Relaxed structures from a DFT study of SiMe2(NMe2)2 adsorbed on TiN(111), with a full layer of NH in the places of the next N

They can include metastable forms and reference structures, such as a clean host or a free molecule. Learned potentials proposed many of the starting structures, and made any amorphous part.

A slab (C6H30N50O12SiTi48), relaxed in r2SCAN+rVV10 with the first 48 atoms held:
147
Lattice="10.3475 0 0 -5.1737 8.9612 0 0 0 31" pbc="T T F"
O 1.725 0 5
O 6.898 0 5
O -0.862 1.494 5
O 4.311 1.494 5
O 1.725 2.987 5
O 6.898 2.987 5
O -0.862 4.481 5
O 4.311 4.481 5
O -3.449 5.974 5
O 1.725 5.974 5
O -0.862 7.468 5
O 4.311 7.468 5
Ti 3.449 0 5.95
Ti 8.623 0 5.95
Ti 0.862 1.494 5.95
Ti 6.036 1.494 5.95
Ti -1.725 2.987 5.95
Ti 3.449 2.987 5.95
Ti 0.862 4.481 5.95
Ti 6.036 4.481 5.95
Ti -1.725 5.974 5.95
Ti 3.449 5.974 5.95
Ti -4.311 7.468 5.95
Ti 0.862 7.468 5.95
N 0 0 7.17
N 5.174 0 7.17
N 2.587 1.494 7.17
N 7.761 1.494 7.17
N 0 2.987 7.17
N 5.174 2.987 7.17
N -2.587 4.481 7.17
N 2.587 4.481 7.17
N 0 5.974 7.17
N 5.174 5.974 7.17
N -2.587 7.468 7.17
N 2.587 7.468 7.17
Ti 1.725 0 8.389
Ti 6.898 0 8.389
Ti -0.862 1.494 8.389
Ti 4.311 1.494 8.389
Ti 1.725 2.987 8.389
Ti 6.898 2.987 8.389
Ti -0.862 4.481 8.389
Ti 4.311 4.481 8.389
Ti -3.449 5.974 8.389
Ti 1.725 5.974 8.389
Ti -0.862 7.468 8.389
Ti 4.311 7.468 8.389
N 3.449 0 9.612
N 8.624 0 9.611
N 0.863 1.493 9.611
N 6.036 1.494 9.61
N -1.724 2.987 9.61
N 3.449 2.987 9.61
N 0.862 4.48 9.61
N 6.036 4.482 9.61
N -1.724 5.975 9.611
N 3.45 5.975 9.61
N -4.311 7.468 9.612
N 0.862 7.468 9.61
Ti 5.177 0.002 10.834
Ti 2.587 1.494 10.837
Ti 7.761 1.494 10.834
Ti -0.001 2.989 10.836
Ti 5.174 2.988 10.83
Ti -2.585 4.48 10.834
Ti 2.589 4.482 10.832
Ti 0.001 5.975 10.835
Ti 5.173 5.975 10.835
Ti -2.588 7.47 10.84
Ti 2.587 7.469 10.833
Ti -5.172 8.96 10.84
N 4.312 1.493 12.05
N 1.724 2.988 12.049
N 6.898 2.986 12.048
N 4.311 4.482 12.047
N 1.726 5.976 12.049
N 6.899 0.001 12.05
N -0.862 1.494 12.052
N -0.863 4.481 12.053
N -3.449 5.976 12.053
N -0.862 7.469 12.051
N 4.314 7.468 12.054
N -3.449 8.959 12.06
Ti 3.449 0.001 13.291
Ti 8.621 0.006 13.28
Ti 0.867 1.494 13.286
Ti 6.036 1.502 13.282
Ti -1.721 2.988 13.287
Ti 3.453 2.997 13.276
Ti 0.867 4.481 13.281
Ti 6.037 4.486 13.272
Ti -1.72 5.971 13.284
Ti 3.448 5.983 13.282
Ti -4.304 7.471 13.308
Ti 0.863 7.476 13.282
N 2.59 1.503 14.348
N 0.003 5.978 14.347
N -0.003 0.003 14.361
N 5.172 0.004 14.356
N 7.76 1.496 14.358
N 0.002 2.987 14.356
N 5.174 2.991 14.355
N 2.587 4.483 14.357
N 7.758 4.479 14.351
N 5.172 5.972 14.357
N -2.582 7.463 14.363
N 2.585 7.47 14.358
H 5.172 0.009 15.37
H 2.606 1.54 15.36
H 7.747 1.476 15.373
H -0.001 2.961 15.37
H 5.169 2.989 15.37
H 7.686 4.442 15.361
H 2.585 4.476 15.371
H 5.148 5.921 15.37
H 0.042 5.963 15.358
H -2.485 7.384 15.373
H 2.591 7.469 15.372
H 5.121 8.958 15.374
H 1.924 0.033 16.643
H -1.27 5.202 16.688
H 0.628 7.508 16.833
H 6.138 6.853 17.073
H 0.202 4.351 17.189
H 3.515 0.448 17.28
C -0.827 4.609 17.49
C -2.591 8.891 17.514
H -1.392 3.669 17.562
N -2.345 7.484 17.785
C 0.549 7.827 17.876
H 0.543 8.92 17.89
C -3.593 6.764 17.976
H 6.95 5.708 18.162
H 2.102 0.447 18.361
H 1.46 7.505 18.391
N -0.872 5.336 18.741
Si -0.939 7.058 18.714
H 6.162 7.158 18.819
H 0.72 4.3 19.695
C -0.337 4.57 19.845
H -0.895 3.633 19.966
C -1.028 7.676 20.477
H -1.222 8.752 20.47
H -0.415 5.126 20.779
H -1.837 7.201 21.036
H -0.098 7.522 21.029

A slab (C6H30N50O12SiTi48), relaxed in r2SCAN+rVV10 with the first 48 atoms held:
147
Lattice="10.3475 0 0 -5.1737 8.9612 0 0 0 31" pbc="T T F"
O 1.725 0 5
O 6.898 0 5
O -0.862 1.494 5
O 4.311 1.494 5
O 1.725 2.987 5
O 6.898 2.987 5
O -0.862 4.481 5
O 4.311 4.481 5
O -3.449 5.974 5
O 1.725 5.974 5
O -0.862 7.468 5
O 4.311 7.468 5
Ti 3.449 0 5.95
Ti 8.623 0 5.95
Ti 0.862 1.494 5.95
Ti 6.036 1.494 5.95
Ti -1.725 2.987 5.95
Ti 3.449 2.987 5.95
Ti 0.862 4.481 5.95
Ti 6.036 4.481 5.95
Ti -1.725 5.974 5.95
Ti 3.449 5.974 5.95
Ti -4.311 7.468 5.95
Ti 0.862 7.468 5.95
N 0 0 7.17
N 5.174 0 7.17
N 2.587 1.494 7.17
N 7.761 1.494 7.17
N 0 2.987 7.17
N 5.174 2.987 7.17
N -2.587 4.481 7.17
N 2.587 4.481 7.17
N 0 5.974 7.17
N 5.174 5.974 7.17
N -2.587 7.468 7.17
N 2.587 7.468 7.17
Ti 1.725 0 8.389
Ti 6.898 0 8.389
Ti -0.862 1.494 8.389
Ti 4.311 1.494 8.389
Ti 1.725 2.987 8.389
Ti 6.898 2.987 8.389
Ti -0.862 4.481 8.389
Ti 4.311 4.481 8.389
Ti -3.449 5.974 8.389
Ti 1.725 5.974 8.389
Ti -0.862 7.468 8.389
Ti 4.311 7.468 8.389
N 3.449 0 9.609
N 8.623 0 9.611
N 0.862 1.494 9.611
N 6.037 1.494 9.61
N -1.724 2.988 9.61
N 3.449 2.989 9.611
N 0.863 4.481 9.612
N 6.036 4.482 9.611
N -1.724 5.974 9.611
N 3.449 5.974 9.612
N -4.312 7.468 9.61
N 0.863 7.467 9.61
Ti 0.001 0 10.835
Ti 2.584 1.497 10.832
Ti 7.762 1.495 10.833
Ti 0 2.988 10.837
Ti 5.173 2.993 10.832
Ti -2.584 4.48 10.836
Ti 2.589 4.479 10.839
Ti 0 5.978 10.837
Ti 5.174 5.975 10.838
Ti -2.587 7.469 10.832
Ti 2.586 7.471 10.836
Ti 0.003 8.959 10.83
N 1.723 0.002 12.048
N 4.309 1.497 12.04
N 6.9 2.99 12.049
N -0.86 1.494 12.053
N 1.726 2.986 12.056
N -0.863 4.481 12.052
N 4.312 4.479 12.058
N 1.723 5.979 12.053
N 6.898 5.972 12.052
N -0.86 7.467 12.052
N 4.311 7.469 12.051
N 1.725 8.959 12.051
Ti 8.628 0.005 13.285
Ti 0.871 1.498 13.293
Ti 6.044 1.495 13.26
Ti -1.722 2.99 13.286
Ti 3.451 2.992 13.3
Ti 0.859 4.484 13.277
Ti 6.034 4.48 13.297
Ti -1.726 5.976 13.284
Ti 3.452 5.981 13.28
Ti -4.309 7.473 13.279
Ti 0.861 7.476 13.306
Ti -1.722 8.96 13.264
N 5.171 0.009 14.344
N -2.589 7.469 14.348
N 0.003 -0.001 14.36
N 2.596 1.487 14.354
N 7.76 1.495 14.351
N 0 2.989 14.358
N 5.175 2.974 14.353
N -2.587 4.48 14.361
N 2.585 4.485 14.355
N 0 5.973 14.361
N 5.175 5.978 14.354
N 2.589 7.468 14.363
H 5.084 0.168 15.342
H 2.668 1.413 15.363
H 7.74 1.492 15.366
H 5.184 2.857 15.36
H -0.001 2.976 15.373
H -2.577 4.47 15.376
H 2.515 4.56 15.363
H -0.009 5.945 15.376
H 5.177 6.006 15.367
H -2.601 7.466 15.362
H 2.594 7.459 15.378
H 5.169 8.955 15.374
H 2.213 2.952 16.721
H 4.164 4.238 16.688
H -0.872 7.941 16.812
H 6.404 0.191 16.968
H 5.891 4.328 17.031
C 4.889 4.447 17.476
H -2.336 8.642 17.504
N 4.542 0.908 17.638
H 1.483 1.631 17.617
C -1.255 8.553 17.638
H 6.44 1.799 17.704
C 2.095 2.531 17.722
C 5.987 0.808 17.774
H 4.783 5.503 17.762
H 1.528 3.243 18.327
Si 3.727 2.162 18.548
N 4.692 3.583 18.62
H -1.073 7.997 18.573
H 6.302 0.352 18.729
H 6.69 3.677 19.331
C 5.654 3.844 19.669
H 5.587 4.887 20.003
H 2.667 0.769 20.282
C 3.41 1.571 20.297
H 5.474 3.204 20.532
H 4.307 1.165 20.772
H 3.021 2.368 20.933

A slab (C6H30N50O12SiTi48), relaxed in r2SCAN+rVV10 with the first 48 atoms held:
147
Lattice="10.3475 0 0 -5.1737 8.9612 0 0 0 31" pbc="T T F"
O 1.725 0 5
O 6.898 0 5
O -0.862 1.494 5
O 4.311 1.494 5
O 1.725 2.987 5
O 6.898 2.987 5
O -0.862 4.481 5
O 4.311 4.481 5
O -3.449 5.974 5
O 1.725 5.974 5
O -0.862 7.468 5
O 4.311 7.468 5
Ti 3.449 0 5.95
Ti 8.623 0 5.95
Ti 0.862 1.494 5.95
Ti 6.036 1.494 5.95
Ti -1.725 2.987 5.95
Ti 3.449 2.987 5.95
Ti 0.862 4.481 5.95
Ti 6.036 4.481 5.95
Ti -1.725 5.974 5.95
Ti 3.449 5.974 5.95
Ti -4.311 7.468 5.95
Ti 0.862 7.468 5.95
N 0 0 7.17
N 5.174 0 7.17
N 2.587 1.494 7.17
N 7.761 1.494 7.17
N 0 2.987 7.17
N 5.174 2.987 7.17
N -2.587 4.481 7.17
N 2.587 4.481 7.17
N 0 5.974 7.17
N 5.174 5.974 7.17
N -2.587 7.468 7.17
N 2.587 7.468 7.17
Ti 1.725 0 8.389
Ti 6.898 0 8.389
Ti -0.862 1.494 8.389
Ti 4.311 1.494 8.389
Ti 1.725 2.987 8.389
Ti 6.898 2.987 8.389
Ti -0.862 4.481 8.389
Ti 4.311 4.481 8.389
Ti -3.449 5.974 8.389
Ti 1.725 5.974 8.389
Ti -0.862 7.468 8.389
Ti 4.311 7.468 8.389
N 3.449 -0.001 9.611
N 8.623 0 9.61
N 0.863 1.494 9.612
N 6.036 1.493 9.61
N -1.724 2.987 9.611
N 3.45 2.987 9.61
N 0.862 4.481 9.611
N 6.037 4.481 9.61
N -1.725 5.974 9.612
N 3.449 5.975 9.61
N -4.311 7.468 9.61
N 0.862 7.467 9.61
Ti 5.173 0.001 10.836
Ti 10.346 0 10.835
Ti 2.59 1.495 10.836
Ti 7.762 1.493 10.833
Ti 0.001 2.99 10.838
Ti 5.176 2.986 10.832
Ti 2.583 4.479 10.832
Ti 7.758 4.48 10.836
Ti 0.002 5.975 10.837
Ti 5.179 5.976 10.833
Ti -2.589 7.468 10.838
Ti 2.586 7.47 10.833
N -0.863 1.494 12.05
N 4.314 4.477 12.041
N 4.315 7.471 12.049
N 6.898 0.001 12.052
N 4.312 1.493 12.052
N 1.725 2.99 12.055
N 6.898 2.987 12.051
N -0.859 4.48 12.053
N 1.721 5.973 12.051
N 6.896 5.975 12.057
N -0.862 7.467 12.051
N -3.451 8.957 12.053
Ti 3.452 -0.001 13.282
Ti 8.622 0.006 13.284
Ti 0.866 1.496 13.277
Ti 6.036 1.499 13.284
Ti -1.721 2.989 13.28
Ti 3.453 2.987 13.281
Ti 0.871 4.484 13.307
Ti 6.037 4.488 13.289
Ti -1.724 5.974 13.278
Ti 3.449 5.985 13.254
Ti 0.864 7.472 13.287
Ti 6.033 7.465 13.307
N 2.587 1.49 14.347
N 2.598 4.486 14.348
N 2.589 7.468 14.349
N -0.002 0.004 14.356
N 5.173 0 14.359
N 7.762 1.495 14.358
N 0 2.985 14.36
N 5.171 2.993 14.361
N -2.584 4.477 14.352
N -0.001 5.976 14.36
N 5.165 5.969 14.353
N -2.584 7.468 14.36
H 2.753 4.52 15.349
H 10.318 0.038 15.369
H 2.578 1.451 15.359
H 7.75 1.489 15.373
H -0.02 2.966 15.374
H 5.177 3 15.376
H 7.777 4.444 15.366
H 4.999 5.881 15.353
H -0.052 5.993 15.373
H 2.601 7.43 15.363
H -2.571 7.452 15.375
H -0.004 8.95 15.373
H 1.621 5.647 16.678
H 5.586 7.427 16.746
H 2.136 3.312 16.861
H 6.496 5.228 16.927
H 3.616 2.358 17.042
H 3.997 7.798 17.419
C 2.743 2.761 17.582
N 4.61 5.795 17.642
C 4.909 7.219 17.583
H 5.595 3.944 17.746
C 1.692 5.972 17.719
H 1.689 7.066 17.713
C 5.827 5.01 17.768
H 2.149 1.904 17.928
H 0.79 5.647 18.243
H 5.39 7.59 18.504
Si 3.212 5.311 18.576
N 3.124 3.596 18.701
H 6.385 5.222 18.697
H 4.733 2.369 19.349
C 3.814 2.843 19.727
H 3.171 2.042 20.113
C 3.317 6.025 20.304
H 3.214 7.112 20.259
H 4.088 3.484 20.564
H 4.274 5.815 20.787
H 2.522 5.645 20.949

A slab (C6H30N50O12SiTi48), relaxed in rev-vdW-DF2 with the first 48 atoms held:
147
Lattice="10.362 0 0 -5.181 8.9737 0 0 0 31.0434" pbc="T T F"
O 1.727 0 5.007
O 6.908 0 5.007
O -0.863 1.496 5.007
O 4.317 1.496 5.007
O 1.727 2.991 5.007
O 6.908 2.991 5.007
O -0.863 4.487 5.007
O 4.317 4.487 5.007
O -3.454 5.982 5.007
O 1.727 5.982 5.007
O -0.863 7.479 5.007
O 4.317 7.479 5.007
Ti 3.454 0 5.958
Ti 8.635 0 5.958
Ti 0.863 1.496 5.958
Ti 6.045 1.496 5.958
Ti -1.727 2.991 5.958
Ti 3.454 2.991 5.958
Ti 0.863 4.487 5.958
Ti 6.045 4.487 5.958
Ti -1.727 5.982 5.958
Ti 3.454 5.982 5.958
Ti -4.317 7.479 5.958
Ti 0.863 7.479 5.958
N 0 0 7.18
N 5.181 0 7.18
N 2.591 1.496 7.18
N 7.772 1.496 7.18
N 0 2.991 7.18
N 5.181 2.991 7.18
N -2.591 4.487 7.18
N 2.591 4.487 7.18
N 0 5.982 7.18
N 5.181 5.982 7.18
N -2.591 7.479 7.18
N 2.591 7.479 7.18
Ti 1.727 0 8.401
Ti 6.908 0 8.401
Ti -0.863 1.496 8.401
Ti 4.317 1.496 8.401
Ti 1.727 2.991 8.401
Ti 6.908 2.991 8.401
Ti -0.863 4.487 8.401
Ti 4.317 4.487 8.401
Ti -3.454 5.982 8.401
Ti 1.727 5.982 8.401
Ti -0.863 7.479 8.401
Ti 4.317 7.479 8.401
N 3.454 0 9.625
N 8.636 0.001 9.624
N 0.864 1.495 9.624
N 6.045 1.496 9.623
N -1.726 2.991 9.623
N 3.454 2.991 9.623
N 0.863 4.487 9.623
N 6.045 4.488 9.623
N -1.727 5.983 9.624
N 3.454 5.984 9.623
N -4.317 7.479 9.625
N 0.863 7.479 9.624
Ti 7.772 1.496 10.849
Ti 5.181 2.992 10.846
Ti 2.593 4.489 10.848
Ti 2.591 7.48 10.849
Ti 0.002 0 10.854
Ti 5.184 0.002 10.851
Ti 2.591 1.497 10.853
Ti -0.001 2.993 10.851
Ti -2.589 4.487 10.85
Ti 0.001 5.984 10.851
Ti 5.18 5.984 10.85
Ti -2.591 7.48 10.856
N 6.909 0.001 12.067
N -0.863 1.496 12.067
N 4.318 1.495 12.067
N 1.727 2.992 12.065
N 6.908 2.99 12.064
N -0.864 4.487 12.068
N 4.316 4.488 12.064
N -3.454 5.984 12.068
N 1.728 5.984 12.066
N -0.863 7.479 12.069
N 4.32 7.478 12.07
N -3.454 8.972 12.075
Ti 3.454 -0.001 13.308
Ti 8.632 0.004 13.295
Ti 0.868 1.494 13.301
Ti 6.044 1.503 13.298
Ti -1.723 2.992 13.301
Ti 3.458 2.999 13.292
Ti 0.868 4.485 13.295
Ti 6.044 4.492 13.286
Ti -1.723 5.98 13.303
Ti 3.452 5.989 13.299
Ti -4.312 7.48 13.318
Ti 0.864 7.485 13.297
N 5.18 0.003 14.382
N 10.359 0.002 14.385
N 2.593 1.503 14.375
N 7.771 1.498 14.384
N 0.002 2.99 14.381
N 5.181 2.995 14.381
N 2.59 4.488 14.383
N 7.768 4.485 14.374
N 0.003 5.984 14.375
N 5.18 5.98 14.383
N -2.587 7.474 14.39
N 2.588 7.48 14.384
H 5.189 0.01 15.405
H 2.609 1.534 15.396
H 7.762 1.483 15.408
H 0.006 2.969 15.404
H 5.177 2.997 15.405
H 2.59 4.481 15.407
H 7.697 4.45 15.393
H 5.165 5.938 15.405
H 0.051 5.965 15.395
H -2.524 7.407 15.413
H 2.589 7.479 15.409
H 5.128 8.973 15.408
H 1.82 0.091 16.745
H -1.312 5.231 16.749
H 0.466 7.47 16.978
H 5.936 6.942 17.196
H 3.433 0.441 17.403
H -0.005 4.189 17.386
H -1.713 3.701 17.571
C -1.029 4.574 17.585
C -2.71 8.932 17.628
N -2.525 7.512 17.905
C 0.39 7.761 18.038
C -3.803 6.841 18.104
H 0.417 8.861 18.087
H 6.718 5.771 18.301
H 1.999 0.502 18.476
H 1.292 7.39 18.552
N -1.117 5.287 18.844
Si -1.137 7.019 18.85
H 5.978 7.267 18.95
H 0.23 4.049 19.94
H -1.488 3.584 20.034
C -0.803 4.453 19.986
C -1.234 7.608 20.633
H -1.356 8.703 20.643
H -0.906 5.012 20.925
H -2.096 7.176 21.164
H -0.326 7.377 21.209

A slab (C6H30N50O12SiTi48), relaxed in vdW-DF2 with the first 48 atoms held:
147
Lattice="10.6041 0 0 -5.3021 9.1834 0 0 0 31.7688" pbc="T T F"
O 1.768 0 5.124
O 7.069 0 5.124
O -0.883 1.531 5.124
O 4.418 1.531 5.124
O 1.768 3.061 5.124
O 7.069 3.061 5.124
O -0.883 4.592 5.124
O 4.418 4.592 5.124
O -3.535 6.122 5.124
O 1.768 6.122 5.124
O -0.883 7.653 5.124
O 4.418 7.653 5.124
Ti 3.534 0 6.098
Ti 8.837 0 6.098
Ti 0.883 1.531 6.098
Ti 6.186 1.531 6.098
Ti -1.768 3.061 6.098
Ti 3.534 3.061 6.098
Ti 0.883 4.592 6.098
Ti 6.186 4.592 6.098
Ti -1.768 6.122 6.098
Ti 3.534 6.122 6.098
Ti -4.418 7.653 6.098
Ti 0.883 7.653 6.098
N 0 0 7.348
N 5.302 0 7.348
N 2.651 1.531 7.348
N 7.953 1.531 7.348
N 0 3.061 7.348
N 5.302 3.061 7.348
N -2.651 4.592 7.348
N 2.651 4.592 7.348
N 0 6.122 7.348
N 5.302 6.122 7.348
N -2.651 7.653 7.348
N 2.651 7.653 7.348
Ti 1.768 0 8.597
Ti 7.069 0 8.597
Ti -0.883 1.531 8.597
Ti 4.418 1.531 8.597
Ti 1.768 3.061 8.597
Ti 7.069 3.061 8.597
Ti -0.883 4.592 8.597
Ti 4.418 4.592 8.597
Ti -3.535 6.122 8.597
Ti 1.768 6.122 8.597
Ti -0.883 7.653 8.597
Ti 4.418 7.653 8.597
N 3.534 0 9.848
N 8.837 0.001 9.848
N 0.884 1.53 9.848
N 6.186 1.531 9.847
N -1.767 3.061 9.847
N 3.534 3.061 9.847
N 0.883 4.592 9.847
N 6.186 4.593 9.847
N -1.767 6.123 9.848
N 3.535 6.123 9.847
N -4.418 7.654 9.848
N 0.883 7.654 9.847
Ti 0.001 0 11.106
Ti 5.304 0.003 11.103
Ti 2.651 1.532 11.106
Ti 7.953 1.531 11.103
Ti 0 3.063 11.103
Ti 5.303 3.062 11.099
Ti -2.649 4.591 11.102
Ti 2.653 4.593 11.1
Ti 0.001 6.123 11.102
Ti 5.301 6.124 11.102
Ti -2.652 7.656 11.108
Ti 2.651 7.654 11.1
N 7.07 0.001 12.345
N -0.884 1.532 12.346
N 4.419 1.53 12.346
N 1.767 3.061 12.345
N 7.069 3.06 12.344
N -0.884 4.591 12.346
N 4.417 4.592 12.343
N -3.535 6.124 12.345
N 1.769 6.123 12.343
N -0.884 7.654 12.346
N 4.419 7.653 12.348
N 1.767 -0.001 12.352
Ti 8.833 0.004 13.61
Ti 0.887 1.529 13.616
Ti 6.185 1.538 13.615
Ti -1.764 3.063 13.619
Ti 3.538 3.068 13.609
Ti 0.887 4.59 13.61
Ti 6.186 4.596 13.604
Ti -1.764 6.123 13.615
Ti 3.533 6.129 13.615
Ti -4.414 7.655 13.629
Ti 0.884 7.66 13.607
Ti -1.767 9.182 13.625
N 5.302 0.001 14.696
N 10.601 0.001 14.697
N 2.653 1.536 14.691
N 7.952 1.532 14.698
N 0.001 3.061 14.698
N 5.302 3.064 14.695
N 2.65 4.593 14.696
N 7.95 4.593 14.687
N 0.002 6.123 14.685
N 5.301 6.12 14.694
N -2.649 7.648 14.701
N 2.648 7.654 14.697
H 5.314 -0.001 15.715
H 10.559 0.002 15.715
H 7.947 1.522 15.718
H 2.665 1.554 15.709
H 0.009 3.048 15.717
H 5.3 3.066 15.714
H 2.649 4.588 15.716
H 7.915 4.593 15.704
H 0.039 6.121 15.701
H 5.294 6.089 15.713
H -2.624 7.6 15.722
H 2.64 7.654 15.717
H 1.653 0.186 17.186
H -0.954 5.173 17.245
H 0.193 7.434 17.355
H 5.821 7.25 17.501
H -2.223 4.064 17.783
H 3.241 0.468 17.905
C -1.291 4.569 18.087
C -3.027 9.167 18.065
N -2.853 7.71 18.238
H -0.541 3.786 18.268
H 6.585 5.952 18.434
C 6.446 7.033 18.376
C 0.095 7.771 18.39
H 0.132 8.865 18.379
H 1.791 0.459 18.935
H 0.97 7.419 18.945
Si -1.488 7.137 19.209
N -1.49 5.396 19.284
H 5.886 7.359 19.269
H 7.617 4.165 20.188
C -2.005 4.611 20.414
H -1.32 3.787 20.653
H -1.494 8.91 20.949
C -1.58 7.819 20.976
H -2.111 5.228 21.304
H -2.527 7.583 21.468
H -0.769 7.443 21.606
